Relaxed structures: Fm-3m CaO(100) on R-3m BaGeF6(11-20)

5 cells of CaO(100) on 2 of BaGeF6(11-20), with [001] along [1-10-1]; the film is strained by +3.4% and −0.2% in the plane and −0.5% along its normal. The learned potential PET-MAD placed the film on the substrate, for up to three pairs of terminations. DFT then relaxed up to 6 Å on each side of the interface, with the rest of the substrate held and the rest of the film rigid, and the same atoms of each slab alone.

The interface (10 Ba, 40 Ca, 60 F, 10 Ge and 40 O atoms), relaxed in r2SCAN+rVV10:
160
Lattice="4.8121 0 0 2.0893 12.314 0 0 0 50.4" pbc="T T F"
F 0.606 2.369 7.137
F 2.842 3.779 7.135
F 4.057 8.526 7.137
F 6.293 9.936 7.135
F 2.554 1.449 8.348
Ge 1.726 3.074 8.321
F 6.004 7.606 8.348
Ge 5.177 9.231 8.321
F 0.902 4.699 8.351
F 4.353 10.856 8.351
Ba 3.453 6.154 8.488
Ba 2.091 12.311 8.488
F 0.619 2.46 9.633
F 2.837 3.693 9.63
F 4.069 8.617 9.633
F 6.288 9.85 9.63
F 3.557 0.586 10.836
F 4.707 5.569 10.837
F 2.195 6.743 10.836
F 3.346 11.726 10.837
Ba 4.131 3.077 12.027
Ba 2.769 9.234 12.027
F 1.678 1.641 12.082
F 1.775 4.512 12.085
Ge 1.046 6.155 12.097
F 5.128 7.798 12.082
F 5.226 10.669 12.085
Ge 4.496 12.312 12.097
F 3.565 0.587 13.338
F 4.698 5.57 13.338
F 2.204 6.744 13.338
F 3.336 11.727 13.338
F 0.566 2.491 14.466
F 2.884 3.666 14.466
F 4.017 8.648 14.466
F 6.335 9.823 14.466
Ba 0 0 15.72
F 2.461 1.43 15.72
Ge 1.725 3.079 15.72
F 0.99 4.728 15.72
Ba 3.451 6.157 15.72
F 5.912 7.587 15.72
Ge 5.176 9.236 15.72
F 4.441 10.885 15.72
F 0.566 2.491 16.974
F 2.884 3.666 16.974
F 4.017 8.648 16.974
F 6.335 9.823 16.974
F 3.565 0.587 18.101
F 4.698 5.57 18.101
F 2.204 6.744 18.101
F 3.336 11.727 18.101
F 1.676 1.646 19.33
Ge 5.854 6.16 19.33
F 5.225 10.672 19.331
Ge 2.405 0.002 19.366
Ba 4.149 3.039 19.374
F 1.783 4.518 19.376
F 5.115 7.803 19.368
Ba 2.748 9.28 19.373
F 3.531 0.604 20.636
F 4.67 5.584 20.562
F 2.214 6.744 20.57
F 3.363 11.718 20.63
F 0.728 2.348 21.751
F 2.977 3.561 21.847
F 3.918 8.74 21.826
F 6.167 9.97 21.754
F 0.929 4.73 22.786
Ba 3.445 6.157 22.844
F 5.958 7.597 22.809
Ge 1.704 3.11 23.047
Ge 5.17 9.215 23.038
Ba 4.786 0.009 23.313
F 2.475 1.496 23.384
F 4.383 10.825 23.35
F 5.197 2.632 24.168
F 1.652 9.714 24.177
F 2.689 3.977 24.284
F 4.175 8.352 24.27
O 4.762 0.028 26.08
Ca 2.355 0.033 26.507
Ca 4.674 2.552 26.473
Ca 2.216 4.933 26.537
O 4.624 5.001 26.539
O 2.172 7.378 26.549
Ca 4.577 7.448 26.538
Ca 2.12 9.825 26.483
O 2.286 2.431 26.64
O 4.508 9.946 26.638
O 2.352 0.032 28.843
Ca 4.758 0.034 28.877
Ca 2.284 2.491 28.879
O 4.693 2.456 28.858
O 2.221 4.958 28.875
Ca 4.627 4.963 28.87
Ca 2.165 7.415 28.873
O 4.571 7.42 28.878
O 2.099 9.924 28.862
Ca 4.508 9.888 28.881
Ca 2.35 0.033 31.244
O 4.756 0.033 31.244
O 2.287 2.495 31.244
Ca 4.693 2.495 31.244
Ca 2.223 4.958 31.244
O 4.629 4.958 31.244
O 2.16 7.421 31.244
Ca 4.566 7.421 31.244
Ca 2.097 9.884 31.244
O 4.503 9.884 31.244
O 2.35 0.033 33.628
Ca 4.756 0.033 33.628
Ca 2.287 2.495 33.628
O 4.693 2.495 33.628
O 2.223 4.958 33.628
Ca 4.629 4.958 33.628
Ca 2.16 7.421 33.628
O 4.566 7.421 33.628
O 2.097 9.884 33.628
Ca 4.503 9.884 33.628
Ca 2.35 0.033 36.012
O 4.756 0.033 36.012
O 2.287 2.495 36.012
Ca 4.693 2.495 36.012
Ca 2.223 4.958 36.012
O 4.629 4.958 36.012
O 2.16 7.421 36.012
Ca 4.566 7.421 36.012
Ca 2.097 9.884 36.012
O 4.503 9.884 36.012
O 2.35 0.033 38.396
Ca 4.756 0.033 38.396
Ca 2.287 2.495 38.396
O 4.693 2.495 38.396
O 2.223 4.958 38.396
Ca 4.629 4.958 38.396
Ca 2.16 7.421 38.396
O 4.566 7.421 38.396
O 2.097 9.884 38.396
Ca 4.503 9.884 38.396
Ca 2.351 0.034 40.771
O 4.755 0.031 40.763
O 2.286 2.494 40.763
Ca 4.694 2.497 40.771
Ca 2.224 4.959 40.771
O 4.628 4.957 40.763
O 2.159 7.42 40.763
Ca 4.567 7.422 40.771
Ca 2.098 9.885 40.771
O 4.502 9.882 40.763
O 2.35 0.029 43.087
Ca 4.757 0.031 43.114
Ca 2.288 2.494 43.114
O 4.692 2.491 43.087
O 2.223 4.954 43.087
Ca 4.63 4.957 43.114
Ca 2.161 7.42 43.114
O 4.566 7.417 43.087
O 2.096 9.88 43.087
Ca 4.504 9.882 43.114

The strained slab of Fm-3m CaO(100) alone (40 Ca and 40 O atoms), relaxed in r2SCAN+rVV10:
80
Lattice="4.8121 0 0 2.0893 12.314 0 0 0 30.24" pbc="T T F"
Ca 2.318 0.039 6.836
Ca 4.661 2.502 6.836
Ca 2.192 4.965 6.836
Ca 4.534 7.428 6.836
Ca 2.065 9.89 6.836
O 4.724 0.038 6.854
O 2.255 2.501 6.854
O 4.597 4.964 6.854
O 2.128 7.427 6.854
O 4.471 9.89 6.854
O 2.318 0.039 9.164
Ca 4.724 0.039 9.174
Ca 2.255 2.502 9.174
O 4.661 2.502 9.164
O 2.191 4.965 9.164
Ca 4.598 4.965 9.174
Ca 2.128 7.428 9.174
O 4.534 7.428 9.164
O 2.065 9.89 9.164
Ca 4.471 9.891 9.174
Ca 2.318 0.04 11.544
O 4.724 0.04 11.544
O 2.255 2.503 11.544
Ca 4.661 2.503 11.544
Ca 2.191 4.965 11.544
O 4.598 4.965 11.544
O 2.128 7.428 11.544
Ca 4.534 7.428 11.544
Ca 2.065 9.891 11.544
O 4.471 9.891 11.544
O 2.318 0.04 13.929
Ca 4.724 0.04 13.929
Ca 2.255 2.503 13.929
O 4.661 2.503 13.929
O 2.191 4.965 13.929
Ca 4.598 4.965 13.929
Ca 2.128 7.428 13.929
O 4.534 7.428 13.929
O 2.065 9.891 13.929
Ca 4.471 9.891 13.929
Ca 2.318 0.04 16.313
O 4.724 0.04 16.313
O 2.255 2.503 16.313
Ca 4.661 2.503 16.313
Ca 2.191 4.965 16.313
O 4.598 4.965 16.313
O 2.128 7.428 16.313
Ca 4.534 7.428 16.313
Ca 2.065 9.891 16.313
O 4.471 9.891 16.313
O 2.318 0.04 18.696
Ca 4.724 0.04 18.696
Ca 2.255 2.503 18.696
O 4.661 2.503 18.696
O 2.191 4.965 18.696
Ca 4.598 4.965 18.696
Ca 2.128 7.428 18.696
O 4.534 7.428 18.696
O 2.065 9.891 18.696
Ca 4.471 9.891 18.696
Ca 2.319 0.041 21.072
O 4.723 0.038 21.064
O 2.254 2.501 21.064
Ca 4.662 2.504 21.072
Ca 2.192 4.967 21.072
O 4.596 4.964 21.064
O 2.127 7.427 21.064
Ca 4.535 7.429 21.072
Ca 2.066 9.892 21.072
O 4.47 9.89 21.064
O 2.318 0.036 23.388
Ca 4.725 0.038 23.414
Ca 2.256 2.501 23.414
O 4.66 2.498 23.388
O 2.191 4.961 23.388
Ca 4.598 4.964 23.414
Ca 2.129 7.427 23.414
O 4.534 7.424 23.388
O 2.064 9.887 23.388
Ca 4.472 9.89 23.414
